Relaxed structures: NiZn2O4

In NiZn2O4, one Zn atom in 8 (6-fold site) was replaced by Cu or Cd. All runs used one cell of 28 atoms, in which the atoms and the lattice relaxed.

NiZn2O4 (Imma), relaxed in HSE06:
{"group": "Imma", "cell": {"a": 5.755, "b": 5.78, "c": 8.542}, "sites": [["Ni", "4d", 0.25, 0.25, 0.75], ["O", "8h", 0, 0.0358, 0.7476], ["O", "8i", 0.2374, 0.25, 0.9663], ["Zn", "4a", 0, 0, 0], ["Zn", "4e", 0, 0.25, 0.3964]]}

Cu substituting for Zn (6-fold site) in NiZn2O4 (Imma), 1 in 8, relaxed in r2SCAN:
{"group": "P2/m", "cell": {"a": 5.717, "b": 5.743, "c": 8.573, "beta": 90.36}, "sites": [["Cu", "1d", 0.5, 0, 0], ["Ni", "4o", 0.2535, 0.2478, 0.2505], ["O", "2m", 0.0291, 0, 0.2471], ["O", "2m", 0.4711, 0, 0.2613], ["O", "2n", 0.0322, 0.5, 0.2397], ["O", "2n", 0.4734, 0.5, 0.2519], ["O", "4o", 0.2459, 0.2627, 0.4662], ["O", "4o", 0.2681, 0.2288, 0.0299], ["Zn", "1a", 0, 0, 0], ["Zn", "1f", 0, 0.5, 0.5], ["Zn", "1h", 0.5, 0.5, 0.5], ["Zn", "2m", 0.244, 0, 0.6043], ["Zn", "2n", 0.2577, 0.5, 0.8916]]}

Cu substituting for Zn (6-fold site) in NiZn2O4 (Imma), 1 in 8, relaxed in PBEsol:
{"group": "P2/m", "cell": {"a": 5.699, "b": 5.757, "c": 8.558, "beta": 90.34}, "sites": [["Cu", "1d", 0.5, 0, 0], ["Ni", "4o", 0.2527, 0.2481, 0.2503], ["O", "2m", 0.0291, 0, 0.2475], ["O", "2m", 0.4717, 0, 0.2601], ["O", "2n", 0.0301, 0.5, 0.2406], ["O", "2n", 0.4723, 0.5, 0.2516], ["O", "4o", 0.2462, 0.2634, 0.467], ["O", "4o", 0.2674, 0.2288, 0.0304], ["Zn", "1a", 0, 0, 0], ["Zn", "1f", 0, 0.5, 0.5], ["Zn", "1h", 0.5, 0.5, 0.5], ["Zn", "2m", 0.2445, 0, 0.6044], ["Zn", "2n", 0.2586, 0.5, 0.8925]]}

Cu substituting for Zn (6-fold site) in NiZn2O4 (Imma), 1 in 8, relaxed in HSE06 (doubtful: the run may have ended in a false, metastable or unconverged electronic or spin state):
{"group": "P2/m", "cell": {"a": 5.738, "b": 5.725, "c": 8.59, "beta": 90.29}, "sites": [["Cu", "1d", 0.5, 0, 0], ["Ni", "4o", 0.254, 0.2471, 0.2508], ["O", "2m", 0.0318, 0, 0.2471], ["O", "2m", 0.4688, 0, 0.2626], ["O", "2n", 0.0362, 0.5, 0.2387], ["O", "2n", 0.4703, 0.5, 0.2514], ["O", "4o", 0.2461, 0.2623, 0.4638], ["O", "4o", 0.2704, 0.2274, 0.0315], ["Zn", "1a", 0, 0, 0], ["Zn", "1f", 0, 0.5, 0.5], ["Zn", "1h", 0.5, 0.5, 0.5], ["Zn", "2m", 0.2444, 0, 0.6031], ["Zn", "2n", 0.2577, 0.5, 0.8922]]}

Cd substituting for Zn (6-fold site) in NiZn2O4 (Imma), 1 in 8, spin-polarized, relaxed in r2SCAN:
{"group": "P2/m", "cell": {"a": 5.815, "b": 5.815, "c": 8.604, "beta": 91.07}, "sites": [["Cd", "1d", 0.5, 0, 0], ["Ni", "4o", 0.2425, 0.252, 0.255], ["O", "2m", 0.0244, 0, 0.2547], ["O", "2m", 0.4567, 0, 0.2641], ["O", "2n", 0.0248, 0.5, 0.2543], ["O", "2n", 0.4655, 0.5, 0.2504], ["O", "4o", 0.2312, 0.2486, 0.0379], ["O", "4o", 0.2486, 0.2654, 0.4715], ["Zn", "1a", 0, 0, 0], ["Zn", "1f", 0, 0.5, 0.5], ["Zn", "1h", 0.5, 0.5, 0.5], ["Zn", "2m", 0.2515, 0, 0.6039], ["Zn", "2n", 0.2488, 0.5, 0.892]]}

Cd substituting for Zn (6-fold site) in NiZn2O4 (Imma), 1 in 8, spin-polarized, relaxed in PBEsol:
{"group": "P2/m", "cell": {"a": 5.784, "b": 5.834, "c": 8.587, "beta": 91.04}, "sites": [["Cd", "1d", 0.5, 0, 0], ["Ni", "4o", 0.2426, 0.2521, 0.2549], ["O", "2m", 0.0242, 0, 0.2543], ["O", "2m", 0.457, 0, 0.264], ["O", "2n", 0.0242, 0.5, 0.2542], ["O", "2n", 0.466, 0.5, 0.2505], ["O", "4o", 0.2316, 0.248, 0.0377], ["O", "4o", 0.2486, 0.266, 0.4717], ["Zn", "1a", 0, 0, 0], ["Zn", "1f", 0, 0.5, 0.5], ["Zn", "1h", 0.5, 0.5, 0.5], ["Zn", "2m", 0.2512, 0, 0.6033], ["Zn", "2n", 0.2501, 0.5, 0.8921]]}
